Relaxed surfaces of Os2Ni37O40 (P-1)

Miller indices refer to the conventional cell with roughly a = 10.7 Å, b = 6.6 Å, c = 11.5 Å, alpha = 86.7°, beta = 113.2°, gamma = 82.9°. A slab's termination, or an adsorbate's site, needn't be the most stable one. Unless it was free, the lattice is the bulk crystal's, which may come from another functional.

A (001) slab with CO added as an adsorbate (1 C, 37 Ni, 41 O and 2 Os atoms, net moment 4 μB), relaxed in r2SCAN with the first 47 atoms held:
81
Lattice="6.5923 0 0 1.33 10.5818 0 0 0 22.8042" pbc="T T F"
Os 0.013 0.001 5.842
O 4.624 0.667 6.019
O 0.661 1.987 6.041
O 3.307 3.31 6.016
Ni 1.352 4.001 6.039
O 5.954 4.634 6.012
Ni 3.982 5.297 6.04
O 2.001 5.957 6.01
Ni 6.612 6.592 6.033
O 4.647 7.281 6.012
Ni 2.683 7.901 6.049
O 7.286 8.603 6
Ni 5.295 9.239 6.045
O 3.319 9.919 6.037
Ni 2.658 1.353 6.052
Ni 5.28 2.691 6.054
O 0.013 0.009 7.855
Ni 4.645 0.659 8.132
O 2.633 1.325 8.065
Ni 0.659 1.969 8.131
O 5.276 2.644 8.073
Ni 3.302 3.305 8.092
O 1.327 3.976 8.065
Ni 5.946 4.627 8.085
O 3.966 5.292 8.068
Ni 1.993 5.96 8.083
O 6.604 6.61 8.056
Ni 4.638 7.284 8.09
O 2.652 7.94 8.067
Ni 7.288 8.625 8.122
O 5.306 9.261 8.059
Ni 3.303 9.936 8.134
Ni 2.567 1.294 10.15
Ni 6.592 6.598 10.148
O 4.606 7.257 10.149
O 7.23 8.474 10.144
O 4.486 0.72 10.15
O 0.693 2.108 10.16
Ni 5.29 2.59 10.154
O 3.316 3.325 10.155
Ni 1.33 3.984 10.156
O 5.928 4.629 10.153
Ni 3.961 5.291 10.152
O 1.994 5.952 10.151
Ni 2.632 7.992 10.15
Ni 5.356 9.288 10.154
O 3.436 9.862 10.154
Ni 4.636 0.64 12.168
O 2.633 1.32 12.248
Ni 0.63 1.939 12.176
O 5.267 2.648 12.237
Ni 3.283 3.295 12.212
Ni 5.931 4.622 12.219
O 3.957 5.289 12.239
Ni 1.974 5.953 12.218
O 6.597 6.613 12.245
Ni 4.62 7.277 12.209
O 2.646 7.931 12.232
Ni 7.267 8.633 12.171
O 5.279 9.256 12.244
Ni 3.259 9.928 12.165
O 1.317 3.968 12.253
O 7.91 10.577 12.451
Ni 2.644 7.88 14.246
O 4.628 0.647 14.267
Ni 2.634 1.345 14.257
O 0.629 1.952 14.276
Ni 5.24 2.685 14.251
O 3.274 3.295 14.292
Ni 1.314 3.99 14.275
O 5.924 4.622 14.292
Ni 3.941 5.282 14.266
O 1.966 5.946 14.29
Ni 6.57 6.576 14.268
O 4.617 7.273 14.287
O 7.268 8.617 14.266
Ni 5.256 9.219 14.253
O 3.27 9.922 14.268
Os 7.908 10.574 14.567
C 7.914 10.571 16.398
O 1.333 10.571 17.56

A (001) slab with H2O added as an adsorbate (2 H, 37 Ni, 41 O and 2 Os atoms, net moment 4 μB), relaxed in r2SCAN with the first 47 atoms held:
82
Lattice="6.5923 0 0 1.33 10.5818 0 0 0 22.8042" pbc="T T F"
Os 0.013 0.001 5.842
O 4.624 0.667 6.019
O 0.661 1.987 6.041
O 3.307 3.31 6.016
Ni 1.352 4.001 6.039
O 5.954 4.634 6.012
Ni 3.982 5.297 6.04
O 2.001 5.957 6.01
Ni 6.612 6.592 6.033
O 4.647 7.281 6.012
Ni 2.683 7.901 6.049
O 7.286 8.603 6
Ni 5.295 9.239 6.045
O 3.319 9.919 6.037
Ni 2.658 1.353 6.052
Ni 5.28 2.691 6.054
O 0.013 0.009 7.855
Ni 4.645 0.659 8.132
O 2.633 1.325 8.065
Ni 0.659 1.969 8.131
O 5.276 2.644 8.073
Ni 3.302 3.305 8.092
O 1.327 3.976 8.065
Ni 5.946 4.627 8.085
O 3.966 5.292 8.068
Ni 1.993 5.96 8.083
O 6.604 6.61 8.056
Ni 4.638 7.284 8.09
O 2.652 7.94 8.067
Ni 7.288 8.625 8.122
O 5.306 9.261 8.059
Ni 3.303 9.936 8.134
Ni 2.567 1.294 10.15
Ni 6.592 6.598 10.148
O 4.606 7.257 10.149
O 7.23 8.474 10.144
O 4.486 0.72 10.15
O 0.693 2.108 10.16
Ni 5.29 2.59 10.154
O 3.316 3.325 10.155
Ni 1.33 3.984 10.156
O 5.928 4.629 10.153
Ni 3.961 5.291 10.152
O 1.994 5.952 10.151
Ni 2.632 7.992 10.15
Ni 5.356 9.288 10.154
O 3.436 9.862 10.154
Ni 4.626 0.642 12.163
Ni 0.631 1.943 12.181
O 5.284 2.644 12.24
Ni 3.29 3.297 12.213
O 1.324 3.967 12.248
Ni 5.936 4.623 12.221
O 3.96 5.289 12.234
Ni 1.98 5.957 12.219
O 6.599 6.603 12.237
Ni 4.623 7.279 12.212
O 2.654 7.947 12.236
Ni 7.262 8.621 12.167
O 5.272 9.258 12.237
Ni 3.264 9.927 12.172
O 2.605 1.318 12.251
O 7.893 10.566 12.423
O 7.269 8.597 14.248
Ni 5.279 9.236 14.246
O 4.622 0.67 14.251
Ni 2.667 1.358 14.261
Ni 5.259 2.683 14.256
O 3.297 3.312 14.29
Ni 1.324 3.993 14.269
O 5.933 4.629 14.298
Ni 3.953 5.292 14.261
O 1.977 5.952 14.29
Ni 6.582 6.59 14.26
O 4.621 7.275 14.29
Ni 2.649 7.895 14.252
O 0.676 1.991 14.411
O 3.325 9.934 14.405
Os 0.02 0.009 14.462
O 0.389 0.202 16.626
H 0.583 1.152 16.674
H 2.587 10.353 16.686

A (001) slab with H2O added as an adsorbate (2 H, 37 Ni, 41 O and 2 Os atoms, net moment 4 μB), relaxed in r2SCAN with the first 47 atoms held:
82
Lattice="6.5923 0 0 1.33 10.5818 0 0 0 22.8042" pbc="T T F"
Os 0.013 0.001 5.842
O 4.624 0.667 6.019
O 0.661 1.987 6.041
O 3.307 3.31 6.016
Ni 1.352 4.001 6.039
O 5.954 4.634 6.012
Ni 3.982 5.297 6.04
O 2.001 5.957 6.01
Ni 6.612 6.592 6.033
O 4.647 7.281 6.012
Ni 2.683 7.901 6.049
O 7.286 8.603 6
Ni 5.295 9.239 6.045
O 3.319 9.919 6.037
Ni 2.658 1.353 6.052
Ni 5.28 2.691 6.054
O 0.013 0.009 7.855
Ni 4.645 0.659 8.132
O 2.633 1.325 8.065
Ni 0.659 1.969 8.131
O 5.276 2.644 8.073
Ni 3.302 3.305 8.092
O 1.327 3.976 8.065
Ni 5.946 4.627 8.085
O 3.966 5.292 8.068
Ni 1.993 5.96 8.083
O 6.604 6.61 8.056
Ni 4.638 7.284 8.09
O 2.652 7.94 8.067
Ni 7.288 8.625 8.122
O 5.306 9.261 8.059
Ni 3.303 9.936 8.134
Ni 2.567 1.294 10.15
Ni 6.592 6.598 10.148
O 4.606 7.257 10.149
O 7.23 8.474 10.144
O 4.486 0.72 10.15
O 0.693 2.108 10.16
Ni 5.29 2.59 10.154
O 3.316 3.325 10.155
Ni 1.33 3.984 10.156
O 5.928 4.629 10.153
Ni 3.961 5.291 10.152
O 1.994 5.952 10.151
Ni 2.632 7.992 10.15
Ni 5.356 9.288 10.154
O 3.436 9.862 10.154
Ni 4.622 0.648 12.169
O 2.62 1.327 12.24
Ni 0.632 1.957 12.183
Ni 3.286 3.296 12.219
O 1.314 3.977 12.246
Ni 5.927 4.62 12.229
O 3.958 5.287 12.235
Ni 1.974 5.957 12.216
O 6.593 6.604 12.236
Ni 4.62 7.279 12.208
O 2.647 7.935 12.227
Ni 7.263 8.614 12.168
O 5.29 9.255 12.234
Ni 3.279 9.923 12.167
O 5.267 2.644 12.265
O 7.916 10.565 12.442
Ni 2.623 1.333 14.249
Ni 2.641 7.905 14.245
Ni 5.263 9.232 14.247
O 4.594 0.643 14.264
O 0.653 1.969 14.297
Ni 5.246 2.668 14.315
O 3.239 3.319 14.32
Ni 1.306 3.996 14.263
O 5.928 4.665 14.326
Ni 3.93 5.308 14.251
O 1.971 5.958 14.292
Ni 6.574 6.601 14.26
O 4.61 7.279 14.287
O 7.259 8.596 14.257
O 3.297 9.914 14.27
Os 6.573 0.004 14.453
O 5.108 2.934 16.422
H 4.159 3.123 16.363
H 5.523 3.809 16.361

A (001) slab (37 Ni, 40 O and 2 Os atoms, net moment 4 μB), relaxed in r2SCAN with the first 47 atoms held:
79
Lattice="6.5923 0 0 1.33 10.5818 0 0 0 22.8042" pbc="T T F"
Os 0.013 0.001 5.842
O 4.624 0.667 6.019
O 0.661 1.987 6.041
O 3.307 3.31 6.016
Ni 1.352 4.001 6.039
O 5.954 4.634 6.012
Ni 3.982 5.297 6.04
O 2.001 5.957 6.01
Ni 6.612 6.592 6.033
O 4.647 7.281 6.012
Ni 2.683 7.901 6.049
O 7.286 8.603 6
Ni 5.295 9.239 6.045
O 3.319 9.919 6.037
Ni 2.658 1.353 6.052
Ni 5.28 2.691 6.054
O 0.013 0.009 7.855
Ni 4.645 0.659 8.132
O 2.633 1.325 8.065
Ni 0.659 1.969 8.131
O 5.276 2.644 8.073
Ni 3.302 3.305 8.092
O 1.327 3.976 8.065
Ni 5.946 4.627 8.085
O 3.966 5.292 8.068
Ni 1.993 5.96 8.083
O 6.604 6.61 8.056
Ni 4.638 7.284 8.09
O 2.652 7.94 8.067
Ni 7.288 8.625 8.122
O 5.306 9.261 8.059
Ni 3.303 9.936 8.134
Ni 2.567 1.294 10.15
Ni 6.592 6.598 10.148
O 4.606 7.257 10.149
O 7.23 8.474 10.144
O 4.486 0.72 10.15
O 0.693 2.108 10.16
Ni 5.29 2.59 10.154
O 3.316 3.325 10.155
Ni 1.33 3.984 10.156
O 5.928 4.629 10.153
Ni 3.961 5.291 10.152
O 1.994 5.952 10.151
Ni 2.632 7.992 10.15
Ni 5.356 9.288 10.154
O 3.436 9.862 10.154
Ni 4.619 0.646 12.17
O 2.617 1.32 12.246
Ni 0.635 1.957 12.183
O 5.27 2.642 12.237
Ni 3.285 3.297 12.215
O 1.318 3.972 12.248
Ni 5.93 4.622 12.221
O 3.957 5.289 12.236
Ni 1.976 5.955 12.22
O 6.596 6.606 12.24
Ni 4.62 7.276 12.212
O 2.646 7.938 12.232
Ni 7.263 8.613 12.173
O 5.289 9.256 12.239
Ni 3.277 9.923 12.173
O 7.908 10.574 12.451
O 4.604 0.66 14.266
Ni 2.629 1.342 14.259
O 0.639 1.979 14.301
Ni 5.241 2.678 14.255
O 3.277 3.3 14.292
Ni 1.312 3.988 14.271
O 5.922 4.624 14.294
Ni 3.941 5.283 14.264
O 1.969 5.947 14.292
Ni 6.571 6.579 14.265
O 4.616 7.271 14.288
Ni 2.643 7.889 14.251
O 7.261 8.593 14.266
Ni 5.265 9.227 14.252
O 3.297 9.914 14.29
Os 7.911 10.578 14.464

A (001) slab (37 Ni, 40 O and 2 Os atoms, net moment 4 μB), relaxed in HSE06+D4 with the first 47 atoms held:
79
Lattice="6.5923 0 0 1.33 10.5818 0 0 0 22.8042" pbc="T T F"
Os 0.013 0.001 5.842
O 4.624 0.667 6.019
O 0.661 1.987 6.041
O 3.307 3.31 6.016
Ni 1.352 4.001 6.039
O 5.954 4.634 6.012
Ni 3.982 5.297 6.04
O 2.001 5.957 6.01
Ni 6.612 6.592 6.033
O 4.647 7.281 6.012
Ni 2.683 7.901 6.049
O 7.286 8.603 6
Ni 5.295 9.239 6.045
O 3.319 9.919 6.037
Ni 2.658 1.353 6.052
Ni 5.28 2.691 6.054
O 0.013 0.009 7.855
Ni 4.645 0.659 8.132
O 2.633 1.325 8.065
Ni 0.659 1.969 8.131
O 5.276 2.644 8.073
Ni 3.302 3.305 8.092
O 1.327 3.976 8.065
Ni 5.946 4.627 8.085
O 3.966 5.292 8.068
Ni 1.993 5.96 8.083
O 6.604 6.61 8.056
Ni 4.638 7.284 8.09
O 2.652 7.94 8.067
Ni 7.288 8.625 8.122
O 5.306 9.261 8.059
Ni 3.303 9.936 8.134
Ni 2.567 1.294 10.15
Ni 6.592 6.598 10.148
O 4.606 7.257 10.149
O 7.23 8.474 10.144
O 4.486 0.72 10.15
O 0.693 2.108 10.16
Ni 5.29 2.59 10.154
O 3.316 3.325 10.155
Ni 1.33 3.984 10.156
O 5.928 4.629 10.153
Ni 3.961 5.291 10.152
O 1.994 5.952 10.151
Ni 2.632 7.992 10.15
Ni 5.356 9.288 10.154
O 3.436 9.862 10.154
Ni 4.624 0.646 12.158
O 2.622 1.321 12.248
Ni 0.638 1.956 12.169
O 5.27 2.641 12.239
Ni 3.286 3.298 12.203
O 1.319 3.974 12.249
Ni 5.932 4.623 12.21
O 3.957 5.29 12.236
Ni 1.977 5.955 12.209
O 6.596 6.607 12.242
Ni 4.622 7.277 12.201
O 2.646 7.938 12.234
Ni 7.265 8.618 12.162
O 5.291 9.257 12.245
Ni 3.278 9.926 12.159
O 7.913 10.576 12.447
Ni 2.635 1.343 14.24
Ni 5.245 2.681 14.242
Ni 6.575 6.584 14.249
Ni 2.644 7.89 14.238
Ni 5.259 9.229 14.237
O 4.61 0.654 14.291
O 0.639 1.973 14.299
O 3.279 3.3 14.298
Ni 1.314 3.986 14.255
O 5.925 4.625 14.298
Ni 3.944 5.285 14.25
O 1.97 5.949 14.298
O 4.618 7.274 14.293
O 7.262 8.6 14.287
O 3.292 9.922 14.291
Os 7.911 10.578 14.438

A (001) slab with CO added as an adsorbate (1 C, 37 Ni, 41 O and 2 Os atoms, net moment 4 μB), relaxed in HSE06+D4 with the first 47 atoms held:
81
Lattice="6.5923 0 0 1.33 10.5818 0 0 0 22.8042" pbc="T T F"
Os 0.013 0.001 5.842
O 4.624 0.667 6.019
O 0.661 1.987 6.041
O 3.307 3.31 6.016
Ni 1.352 4.001 6.039
O 5.954 4.634 6.012
Ni 3.982 5.297 6.04
O 2.001 5.957 6.01
Ni 6.612 6.592 6.033
O 4.647 7.281 6.012
Ni 2.683 7.901 6.049
O 7.286 8.603 6
Ni 5.295 9.239 6.045
O 3.319 9.919 6.037
Ni 2.658 1.353 6.052
Ni 5.28 2.691 6.054
O 0.013 0.009 7.855
Ni 4.645 0.659 8.132
O 2.633 1.325 8.065
Ni 0.659 1.969 8.131
O 5.276 2.644 8.073
Ni 3.302 3.305 8.092
O 1.327 3.976 8.065
Ni 5.946 4.627 8.085
O 3.966 5.292 8.068
Ni 1.993 5.96 8.083
O 6.604 6.61 8.056
Ni 4.638 7.284 8.09
O 2.652 7.94 8.067
Ni 7.288 8.625 8.122
O 5.306 9.261 8.059
Ni 3.303 9.936 8.134
Ni 2.567 1.294 10.15
Ni 6.592 6.598 10.148
O 4.606 7.257 10.149
O 7.23 8.474 10.144
O 4.486 0.72 10.15
O 0.693 2.108 10.16
Ni 5.29 2.59 10.154
O 3.316 3.325 10.155
Ni 1.33 3.984 10.156
O 5.928 4.629 10.153
Ni 3.961 5.291 10.152
O 1.994 5.952 10.151
Ni 2.632 7.992 10.15
Ni 5.356 9.288 10.154
O 3.436 9.862 10.154
Ni 4.642 0.64 12.154
Ni 0.634 1.937 12.164
O 5.268 2.648 12.239
Ni 3.285 3.296 12.201
Ni 5.934 4.623 12.209
O 3.958 5.29 12.24
Ni 1.976 5.954 12.208
O 6.597 6.613 12.248
Ni 4.623 7.279 12.199
O 2.647 7.932 12.235
Ni 7.27 8.637 12.158
O 5.281 9.256 12.249
Ni 3.261 9.932 12.153
O 2.635 1.321 12.253
O 1.318 3.969 12.255
O 7.914 10.578 12.454
Ni 2.642 1.345 14.24
Ni 5.245 2.685 14.238
Ni 2.647 7.883 14.234
Ni 5.254 9.223 14.237
O 4.638 0.639 14.275
O 0.629 1.942 14.281
O 3.277 3.294 14.299
Ni 1.317 3.989 14.259
O 5.929 4.621 14.298
Ni 3.945 5.284 14.253
O 1.969 5.951 14.297
Ni 6.574 6.579 14.253
O 4.622 7.277 14.295
O 7.273 8.63 14.273
O 3.266 9.933 14.277
Os 7.911 10.575 14.541
C 7.909 10.573 16.373
O 7.91 10.572 17.527
